Relaxed crystal structures

SrPdF4 (I4/mcm), relaxed in r2SCAN+rVV10:
{"group": "I4/mcm", "cell": {"a": 5.792, "c": 10.636}, "sites": [["Sr", "4a", 0, 0, 0.25], ["Pd", "4d", 0, 0.5, 0], ["F", "16l", 0.1707, 0.6707, 0.132]]}

Li2PdF6 (P42/mnm), relaxed in r2SCAN+rVV10:
{"group": "P4_2/mnm", "cell": {"a": 4.582, "c": 8.96}, "sites": [["Pd", "2a", 0, 0, 0], ["Li", "4e", 0, 0, 0.3361], ["F", "4f", 0.2954, 0.2954, 0], ["F", "8j", 0.3055, 0.3055, 0.3387]]}

Li2PdF6 (Pnnm), relaxed in r2SCAN+rVV10:
{"group": "Pnnm", "cell": {"a": 4.557, "b": 4.604, "c": 8.959}, "sites": [["Pd", "2a", 0, 0, 0], ["Li", "4e", 0, 0, 0.3362], ["F", "4g", 0.2872, 0.3035, 0], ["F", "8h", 0.298, 0.3129, 0.3388]]}

Li2PdF6 (P-31m), relaxed in r2SCAN+rVV10:
{"group": "P-31m", "cell": {"a": 5.169, "c": 4.354}, "sites": [["Pd", "1a", 0, 0, 0], ["Li", "2c", "1/3", "2/3", 0], ["F", "6k", 0.3194, 0, 0.2252]]}

PdF4 (Cmmm), relaxed in r2SCAN+rVV10:
{"group": "Cmmm", "cell": {"a": 5.783, "b": 6.561, "c": 3.067}, "sites": [["Pd", "2a", 0, 0, 0], ["F", "4h", 0.2119, 0, 0.5], ["F", "4i", 0, 0.2884, 0]]}

Mg2PdF6 (P-31m), relaxed in r2SCAN+rVV10:
{"group": "P-31m", "cell": {"a": 5.467, "c": 4.247}, "sites": [["Pd", "1a", 0, 0, 0], ["Mg", "2c", "1/3", "2/3", 0], ["F", "6k", 0.3559, 0, 0.2272]]}

SrScF5 (P4/nmm), relaxed in r2SCAN+rVV10:
{"group": "P4/nmm", "origin": 2, "cell": {"a": 3.969, "c": 11.367}, "sites": [["Sr", "2c", 0.25, 0.25, 0.1246], ["Sc", "2c", 0.75, 0.75, 0.3554], ["F", "2a", 0.75, 0.25, 0], ["F", "2c", 0.75, 0.75, 0.171], ["F", "4f", 0.75, 0.25, 0.3114], ["F", "2c", 0.75, 0.75, 0.5225]]}

Li2PdF6 (C2/m), relaxed in r2SCAN+rVV10:
{"group": "C2/m", "cell": {"a": 5.198, "b": 8.986, "c": 4.582, "beta": 112}, "sites": [["Pd", "2a", 0, 0, 0], ["Li", "4g", 0, 0.3332, 0], ["F", "4i", 0.7562, 0, 0.2275], ["F", "8j", 0.2345, 0.1593, 0.2306]]}

ZnPdF6 (P21/c), relaxed in r2SCAN+rVV10:
{"group": "P2_1/c", "cell": {"a": 4.708, "b": 7.354, "c": 6.132, "beta": 109.34}, "sites": [["Pd", "2a", 0, 0, 0], ["Zn", "2c", 0, 0, 0.5], ["F", "4e", 0.1548, 0.2439, 0.0382], ["F", "4e", 0.2682, 0.9432, 0.3046], ["F", "4e", 0.2603, 0.9392, 0.8273]]}

MgPdF6 (P21/c), relaxed in r2SCAN+rVV10:
{"group": "P2_1/c", "cell": {"a": 4.734, "b": 7.32, "c": 6.063, "beta": 108.92}, "sites": [["Pd", "2a", 0, 0, 0], ["Mg", "2c", 0, 0, 0.5], ["F", "4e", 0.149, 0.2451, 0.0372], ["F", "4e", 0.2649, 0.9444, 0.3073], ["F", "4e", 0.2592, 0.9411, 0.8239]]}

MgPdF6 (P-1), relaxed in r2SCAN+rVV10:
{"group": "P-1", "cell": {"a": 5.272, "b": 7.366, "c": 6.058, "alpha": 89.99, "beta": 106.54, "gamma": 61.68}, "sites": [["Pd", "1a", 0, 0, 0], ["Pd", "1g", 0, 0.5, 0.5], ["Mg", "1b", 0, 0, 0.5], ["Mg", "1c", 0, 0.5, 0], ["F", "2i", 0.1428, 0.1967, 0.0331], ["F", "2i", 0.2689, 0.8581, 0.3085], ["F", "2i", 0.2709, 0.8547, 0.8266], ["F", "2i", 0.8589, 0.7936, 0.4625], ["F", "2i", 0.7324, 0.5343, 0.1925], ["F", "2i", 0.7275, 0.5416, 0.673]]}
